Relaxed point defects in LuNiB4 (Cmmm)

Each is one defect in a periodic cell, named by the atoms that it adds and removes. Nearby atoms may have rearranged, and its site needn't be the most stable one. Unless it was free, the lattice is the bulk crystal's, which may come from another functional.

One interstitial H atom (B16HLu4Ni4), relaxed in PBE with the lattice free:
25
Lattice="0 0 -6.7388 -7.2373 -0.0065 6.7388 -10.8517 4.6093 10.1083" pbc="T T T"
B -2.69 -0.002 -1.707
Ni -5.931 0.03 -0.006
B -8.827 1.414 1.642
B -2.696 0 1.672
B -7.205 0.858 1.674
B -5.595 1.446 1.66
H -9.021 2.299 2.725
Ni -5.939 0.037 3.336
Lu -7.152 2.791 3.379
B -7.218 0.847 5.04
B -5.599 1.435 5.044
B -12.442 3.162 5.044
B -10.823 3.75 5.04
B -8.833 1.433 5.063
B -9.209 3.164 5.063
Lu -10.813 1.833 6.733
Lu -7.228 2.764 6.733
Ni -12.11 4.567 6.733
B -12.447 3.151 8.399
B -9.215 3.183 8.381
B -10.836 3.74 8.413
B -15.345 4.597 8.411
Lu -10.89 1.806 10.118
Ni -12.103 4.561 10.075
B -15.351 4.6 11.771
